Relaxed structures from a DFT study of a recoiling C atom in SiC (F-43m); bonded to 4 Si, 184-atom cell at 0 K, 33° from pointing at a bonded neighbour, on a line that passes 0.2 Å from the C atom 3.1 Å ahead

They can include metastable forms, forms that only their symmetry keeps from distorting, and reference structures, such as a clean host or a free molecule. Many lattices were held, and may come from another functional. Learned potentials proposed many of the starting structures, and made any amorphous part.

A supercell after a recoil (92 C and 92 Si atoms), relaxed in r2SCAN:
184
Lattice="-10.8899 4.3559 6.5339 2.178 2.178 13.0678 0 13.0678 4.3559" pbc="T T T"
Si -0.004 2.393 2.207
C -1.021 1.167 3.233
C -3.222 3.323 3.276
C -1.038 5.5 3.276
Si -2.119 2.238 4.35
Si -4.298 4.401 4.367
Si 0.059 4.427 4.383
Si -2.119 6.591 4.362
Si 0.065 8.762 4.351
C -5.343 3.28 5.445
C -1.028 3.316 5.448
C -3.203 5.493 5.445
C -1.025 7.682 5.444
C -3.202 9.858 5.444
C -1.023 12.06 5.414
C -5.36 7.667 5.458
C -7.482 5.501 5.615
Si 0.063 2.224 6.534
Si -2.124 4.4 6.532
Si -4.27 6.579 6.547
Si 0.058 6.595 6.537
Si -6.468 8.708 6.546
Si -2.104 8.78 6.529
Si -4.301 10.933 6.533
Si 0.09 10.987 6.495
Si -2.117 13.136 6.511
Si -6.375 4.359 6.56
Si -9.737 6.289 6.831
C -7.999 6.149 6.973
C -3.201 3.294 7.619
C 1.146 3.314 7.628
C -1.045 5.5 7.609
C -7.479 7.51 7.621
C -3.191 7.688 7.622
C -5.389 9.832 7.624
C -1.006 9.889 7.599
C -7.571 12.012 7.622
C -3.202 12.036 7.606
C -5.391 14.202 7.623
C -5.311 5.47 7.652
Si -8.396 4.499 8.623
Si -4.26 4.384 8.73
Si 0.027 4.403 8.689
Si -2.118 6.593 8.71
Si -8.647 8.689 8.675
Si -4.277 8.771 8.717
Si 0.063 8.788 8.695
Si -10.833 10.929 8.713
Si -6.475 10.924 8.703
Si -2.103 10.959 8.695
Si -8.651 13.108 8.707
Si -4.294 13.114 8.703
Si 0.091 13.156 8.666
Si -6.467 15.294 8.72
Si -6.368 6.567 8.761
C -1.066 3.31 9.773
C -3.195 5.497 9.812
C 1.089 5.509 9.761
C -5.329 7.685 9.834
C -1.038 7.7 9.786
C -7.559 9.814 9.771
C -3.194 9.874 9.791
C -9.74 12.02 9.797
C -5.384 12.021 9.79
C -1.003 12.051 9.765
C -7.556 14.196 9.794
C -3.191 14.193 9.79
C -7.481 5.523 9.86
C -9.736 7.706 9.853
Si -6.439 4.402 10.926
Si -2.127 4.403 10.889
Si -8.633 6.593 10.905
Si -4.27 6.589 10.914
Si 0.03 6.605 10.875
Si -6.461 8.758 10.89
Si -2.121 8.781 10.887
Si -8.649 10.92 10.876
Si -4.294 10.943 10.885
Si 0.062 10.958 10.872
Si -6.469 13.105 10.885
Si -2.105 13.112 10.876
Si -8.636 15.282 10.882
Si -4.276 15.266 10.888
C 1.022 3.316 11.905
C -9.728 5.502 11.976
C -5.361 5.5 12.004
C -1.057 5.516 11.971
C -7.551 7.681 11.99
C -3.202 7.693 11.992
C 1.091 7.727 11.961
C -9.738 9.863 11.995
C -5.385 9.858 11.981
C -1.041 9.879 11.971
C -7.563 12.017 11.97
C -3.204 12.027 11.975
C 1.152 12.027 11.976
C -9.731 14.211 11.969
C -5.367 14.178 11.98
C -1.026 14.196 11.974
C -7.486 16.325 11.958
Si -4.288 4.407 13.087
Si 0 4.419 13.057
Si -6.467 6.588 13.082
Si -2.131 6.604 13.079
Si -8.651 8.764 13.078
Si -4.305 8.77 13.079
Si 0.026 8.794 13.069
Si -6.48 10.934 13.075
Si -2.132 10.944 13.072
Si -8.65 13.115 13.061
Si -4.295 13.096 13.076
Si 0.055 13.107 13.064
Si -6.442 15.256 13.079
Si -2.13 15.276 13.057
C -9.688 16.494 14.048
C -1.054 3.317 14.154
C -7.562 5.5 14.168
C -3.21 5.506 14.173
C 1.025 5.575 14.155
C -5.391 7.681 14.175
C -1.069 7.716 14.168
C -7.568 9.849 14.172
C 1.146 9.849 14.159
C -3.231 9.863 14.175
C -9.742 12.041 14.155
C -5.397 12.018 14.175
C -1.037 12.023 14.16
C -7.557 14.194 14.164
C -3.214 14.19 14.161
C 1.136 14.196 14.155
C -5.371 16.371 14.171
Si -8.671 10.941 15.247
Si 0.054 10.935 15.248
Si -8.632 15.34 15.204
Si -0.008 15.275 15.208
Si -2.129 4.409 15.253
Si -8.657 6.581 15.261
Si -4.302 6.595 15.267
Si -0.004 6.63 15.263
Si -6.489 8.756 15.274
Si -2.148 8.78 15.265
Si -4.326 10.927 15.281
Si -6.487 13.094 15.275
Si -2.138 13.097 15.252
Si -4.296 15.277 15.261
C -1.034 9.854 16.343
C 1.147 12.024 16.332
C -9.735 14.246 16.3
C -1.057 14.189 16.33
C -7.552 16.388 16.341
C -3.212 16.38 16.343
C -5.385 5.526 16.375
C -7.585 7.681 16.372
C -3.223 7.675 16.367
C -5.412 9.823 16.392
C -7.582 11.996 16.371
C -3.223 12.013 16.351
C -5.393 14.19 16.355
Si -8.759 8.768 17.381
Si -2.116 10.939 17.432
Si -8.668 13.132 17.412
Si -4.319 13.085 17.445
Si 0.055 13.121 17.411
Si -6.477 15.291 17.438
Si -2.137 15.281 17.427
Si -8.646 17.477 17.428
Si -6.472 6.623 17.5
Si -4.296 8.756 17.488
Si -6.532 10.863 17.506
C -7.78 9.823 18.544
C -5.409 11.977 18.544
C -7.568 14.194 18.514
C -3.224 14.189 18.52
C -5.386 16.391 18.529
Si -8.718 6.555 19.439
Si -8.757 10.991 19.594
Si -6.488 13.092 19.609
Si -8.653 15.286 19.597
Si -4.305 15.287 19.608
Si -6.473 17.487 19.623
C -7.583 11.996 20.685
C -7.563 16.369 20.68
Si -8.655 17.447 21.759
C -7.56 18.513 22.837

A supercell after a recoil (92 C and 92 Si atoms), relaxed in r2SCAN:
184
Lattice="-10.8899 4.3559 6.5339 2.178 2.178 13.0678 0 13.0678 4.3559" pbc="T T T"
Si -0.085 0.171 0.114
Si -0.147 2.052 2.033
C -1.117 1.095 3.283
C -3.209 3.319 3.257
C -1.034 5.48 3.25
Si -4.287 4.405 4.345
Si 0.048 4.357 4.292
Si -2.131 2.233 4.357
Si -2.11 6.58 4.352
Si 0.065 8.765 4.354
C -5.355 3.302 5.431
C -1.021 3.312 5.427
C -7.502 5.432 5.384
C -3.2 5.495 5.439
C -5.382 7.672 5.446
C -1.023 7.673 5.44
C -3.211 9.845 5.44
C -1.087 12.01 5.457
Si 0.064 2.226 6.522
Si -6.426 4.378 6.512
Si -2.111 4.404 6.524
Si -4.287 6.588 6.528
Si 0.054 6.572 6.523
Si -2.114 8.769 6.528
Si -4.294 10.934 6.534
Si 0.056 10.965 6.513
Si -2.177 13.09 6.54
Si -8.539 6.38 6.572
Si -6.47 8.768 6.554
C -7.528 7.562 7.549
C -3.198 3.317 7.617
C 1.147 3.314 7.617
C -5.368 5.493 7.618
C -1.028 5.492 7.618
C -3.204 7.68 7.619
C -5.349 9.854 7.624
C -1.021 9.867 7.614
C -3.231 12.022 7.629
C -7.567 12.074 7.624
C -5.381 14.218 7.618
Si -8.92 8.459 8.423
Si -8.525 4.495 8.594
Si -4.288 4.404 8.706
Si 0.056 4.4 8.707
Si -6.442 6.586 8.721
Si -2.124 6.589 8.7
Si -4.281 8.784 8.714
Si 0.058 8.77 8.699
Si -10.84 10.922 8.703
Si -2.117 10.949 8.707
Si -6.433 10.993 8.695
Si -8.644 13.135 8.72
Si 0.054 13.131 8.68
Si -4.274 13.152 8.714
Si -6.472 15.295 8.709
C -7.778 9.636 8.928
C -9.841 7.489 9.681
C -1.046 3.319 9.791
C -7.513 5.504 9.805
C -3.216 5.505 9.792
C 1.144 5.489 9.799
C -5.384 7.708 9.813
C -1.04 7.683 9.782
C -3.198 9.867 9.805
C -9.725 12.011 9.804
C -1.015 12.035 9.787
C -5.328 12.1 9.794
C -7.567 14.225 9.81
C -3.188 14.225 9.805
C -7.297 10.128 10.115
Si -8.661 6.556 10.843
Si -6.455 4.404 10.893
Si -2.139 4.408 10.876
Si -4.293 6.596 10.89
Si 0.034 6.585 10.86
Si -2.117 8.773 10.886
Si 0.066 10.948 10.88
Si -4.284 10.971 10.886
Si -6.457 13.136 10.891
Si -2.104 13.125 10.884
Si -8.652 15.32 10.902
Si -4.281 15.291 10.89
Si -6.406 8.766 11.002
Si -8.657 11.012 11
C 1.118 7.673 11.93
C -9.749 9.819 11.946
C 1.083 3.331 11.95
C -9.742 5.494 11.959
C -5.377 5.503 11.978
C -1.068 5.509 11.953
C -7.582 7.665 11.957
C -3.209 7.688 11.979
C -5.334 9.879 12.033
C -1.021 9.858 11.973
C -3.188 12.038 11.983
C 1.153 12.033 11.977
C -7.551 12.087 12.036
C -9.74 14.219 11.979
C -5.365 14.208 11.989
C -1.018 14.209 11.976
C -7.503 16.36 11.963
Si -0.008 4.412 13.032
Si -4.297 4.411 13.065
Si -6.48 6.577 13.064
Si -2.131 6.596 13.059
Si -8.657 8.756 13.059
Si -4.271 8.774 13.095
Si 0.061 8.764 13.057
Si -2.109 10.945 13.07
Si -6.466 10.957 13.092
Si -4.285 13.116 13.072
Si 0.065 13.119 13.068
Si -8.652 13.152 13.095
Si -6.448 15.285 13.077
Si -2.119 15.293 13.06
C -1.056 3.311 14.147
C 1.066 5.5 14.112
C -1.037 7.686 14.143
C -9.726 16.473 14.062
C -7.569 5.496 14.155
C -3.212 5.503 14.152
C -5.389 7.677 14.153
C -7.567 9.849 14.154
C -3.192 9.862 14.175
C 1.153 9.853 14.156
C -9.74 12.025 14.151
C -5.378 12.037 14.174
C -1.023 12.032 14.16
C -7.558 14.224 14.177
C -3.204 14.205 14.158
C 1.144 14.216 14.162
C -5.372 16.383 14.161
Si -2.128 4.412 15.239
Si -8.657 6.583 15.243
Si -4.301 6.585 15.246
Si 0.036 6.589 15.23
Si -6.479 8.759 15.248
Si -2.106 8.768 15.246
Si -8.655 10.935 15.25
Si 0.067 10.943 15.245
Si -2.124 13.112 15.247
Si -8.646 15.345 15.213
Si -4.295 15.29 15.249
Si 0.032 15.291 15.233
Si -4.296 10.942 15.259
Si -6.473 13.114 15.268
C -5.392 5.488 16.333
C -7.569 7.666 16.333
C -3.193 7.672 16.323
C -5.387 9.841 16.344
C -1.016 9.851 16.337
C -3.209 12.026 16.344
C 1.153 12.034 16.339
C -9.735 14.233 16.305
C -5.386 14.205 16.345
C -1.043 14.201 16.331
C -7.56 16.398 16.331
C -3.214 16.385 16.331
C -7.563 12.006 16.361
Si -6.48 6.575 17.421
Si -8.669 8.736 17.425
Si -4.276 8.757 17.413
Si -2.117 10.934 17.427
Si -8.652 13.13 17.415
Si -4.304 13.109 17.437
Si 0.043 13.108 17.417
Si -6.478 15.297 17.427
Si -2.137 15.287 17.419
Si -8.654 17.479 17.416
Si -6.474 10.895 17.468
C -5.391 12.014 18.535
C -7.562 14.211 18.524
C -3.216 14.202 18.518
C -5.389 16.394 18.505
C -7.568 9.744 18.575
Si -8.73 10.902 19.539
Si -6.472 13.103 19.628
Si -8.648 15.309 19.613
Si -4.3 15.312 19.6
Si -6.478 17.474 19.603
C -7.683 12.001 20.598
C -7.57 16.414 20.72
Si -8.661 17.517 21.819
C -7.584 18.654 22.955

A supercell after a recoil (92 C and 92 Si atoms), relaxed in r2SCAN:
184
Lattice="-10.8899 4.3559 6.5339 2.178 2.178 13.0678 0 13.0678 4.3559" pbc="T T T"
Si 0.171 2.088 2.313
C -1.061 1.108 3.323
C -3.2 3.305 3.27
C -1.022 5.487 3.267
Si 0.027 8.799 4.344
Si -2.133 2.225 4.377
Si -4.298 4.401 4.356
Si 0.05 4.409 4.375
Si -2.116 6.582 4.357
C -5.405 3.319 5.444
C -7.55 5.484 5.381
C -3.216 5.496 5.441
C -5.393 7.673 5.431
C -1.034 7.682 5.439
C -3.182 9.881 5.425
C -0.944 12.122 5.419
C -1.041 3.319 5.452
Si -8.775 6.475 6.388
Si 0.046 2.225 6.537
Si -6.505 4.422 6.525
Si -2.135 4.407 6.531
Si -4.31 6.589 6.526
Si 0.044 6.593 6.536
Si -6.523 8.737 6.506
Si -2.128 8.771 6.527
Si -4.307 10.937 6.504
Si 0.063 10.965 6.528
Si -2.107 13.123 6.527
C -3.227 3.316 7.614
C 1.141 3.317 7.614
C -5.404 5.498 7.614
C -1.046 5.5 7.611
C -7.665 7.603 7.613
C -3.226 7.682 7.612
C -5.415 9.832 7.562
C -1.041 9.866 7.609
C -3.219 12.025 7.606
C -5.383 14.214 7.605
Si -8.798 8.731 8.633
Si -6.47 10.983 8.649
Si -4.309 4.405 8.704
Si 0.043 4.408 8.689
Si -6.506 6.556 8.717
Si -2.133 6.588 8.697
Si -4.339 8.764 8.708
Si 0.046 8.771 8.7
Si -2.144 10.935 8.707
Si -8.657 13.129 8.683
Si -4.304 13.131 8.701
Si -6.478 15.29 8.702
Si -8.78 4.518 8.847
Si 0.028 13.092 8.757
C -7.903 10.111 9.509
C -1.033 3.308 9.774
C -3.18 5.461 9.791
C 1.128 5.507 9.76
C -5.321 7.554 9.801
C -1.049 7.676 9.785
C -3.241 9.844 9.793
C 1.131 9.841 9.806
C -1.063 12.009 9.824
C -9.805 12.085 9.773
C -5.398 12.069 9.789
C -7.582 14.222 9.796
C -3.226 14.209 9.809
C -7.555 5.507 9.858
C -9.729 7.68 9.862
C -6.698 9.652 9.979
Si -6.474 4.4 10.909
Si -2.099 4.384 10.879
Si -4.244 6.514 10.897
Si -8.635 6.589 10.936
Si 0.044 6.583 10.866
Si -2.137 8.758 10.881
Si -4.334 10.93 10.879
Si 0.039 10.925 10.894
Si -8.778 11.004 10.88
Si -6.495 13.131 10.871
Si -2.147 13.112 10.897
Si -8.677 15.323 10.877
Si -4.323 15.297 10.888
Si -6.225 8.499 11.155
C 1.13 3.332 11.908
C -7.58 12.007 11.95
C -9.752 5.489 11.992
C -5.371 5.482 11.993
C -1.01 5.481 11.973
C -3.191 7.651 11.988
C 1.126 7.66 11.959
C -1.05 9.841 11.979
C -9.748 9.851 11.99
C -3.238 12.027 11.979
C 1.131 12.021 11.971
C -9.752 14.222 11.967
C -5.433 14.236 11.979
C -1.048 14.203 11.973
C -7.667 16.482 11.988
C -7.552 7.616 12.071
C -5.301 9.833 12.095
Si -4.282 4.399 13.062
Si 0.086 4.382 13.059
Si -6.459 6.53 13.128
Si -2.092 6.563 13.067
Si -4.229 8.741 13.134
Si -8.649 8.766 13.081
Si 0.05 8.751 13.057
Si -6.481 10.928 13.073
Si -2.13 10.942 13.064
Si -8.665 13.123 13.05
Si -4.324 13.129 13.059
Si 0.046 13.116 13.054
Si -6.53 15.342 13.068
Si -2.136 15.295 13.055
C -1.019 3.312 14.148
C -3.188 5.485 14.149
C 1.127 9.857 14.14
C -9.753 12.041 14.143
C -5.394 12.031 14.15
C -1.041 12.035 14.148
C -7.583 14.214 14.145
C -3.222 14.21 14.148
C 1.14 14.204 14.133
C 1.242 5.395 14.168
C -7.571 5.466 14.173
C -0.992 7.636 14.162
C -5.365 7.655 14.176
C -3.162 9.842 14.19
C -7.567 9.852 14.159
C -9.772 16.364 14.21
C -5.403 16.394 14.154
Si -2.106 4.401 15.239
Si -8.66 6.579 15.232
Si -4.273 6.564 15.244
Si -6.469 8.761 15.237
Si -4.289 10.942 15.238
Si -8.664 10.952 15.227
Si 0.049 10.951 15.236
Si -6.483 13.126 15.23
Si -2.125 13.125 15.236
Si -4.306 15.298 15.236
Si 0.051 15.292 15.211
Si 0.106 6.533 15.252
Si -2.079 8.744 15.258
Si -8.665 15.284 15.259
C -5.374 5.476 16.305
C -7.567 7.672 16.309
C -3.191 7.664 16.324
C -5.382 9.856 16.317
C -1.016 9.852 16.34
C -7.576 12.038 16.311
C -3.208 12.036 16.327
C 1.137 12.058 16.316
C -5.394 14.208 16.323
C -1.028 14.222 16.317
C -7.572 16.378 16.337
C -3.203 16.382 16.321
Si -6.461 6.568 17.369
Si -8.675 8.778 17.365
Si -4.284 8.766 17.393
Si -6.483 10.952 17.391
Si -2.111 10.954 17.417
Si -8.664 13.11 17.416
Si -4.303 13.121 17.415
Si 0.091 13.171 17.402
Si -6.479 15.294 17.416
Si -2.114 15.298 17.41
Si -8.663 17.461 17.427
C -7.592 9.871 18.442
C -5.407 12.028 18.494
C -7.579 14.207 18.494
C -3.208 14.216 18.488
C -5.383 16.397 18.479
Si -8.545 6.697 19.452
Si -8.676 10.915 19.563
Si -6.481 13.134 19.583
Si -8.664 15.291 19.584
Si -4.294 15.324 19.559
Si -6.473 17.452 19.59
C -7.631 12.035 20.627
C -5.379 14.271 20.616
C -7.575 16.378 20.664
Si -8.66 17.47 21.743
Si -8.681 13.126 21.758
C -7.551 18.547 22.798
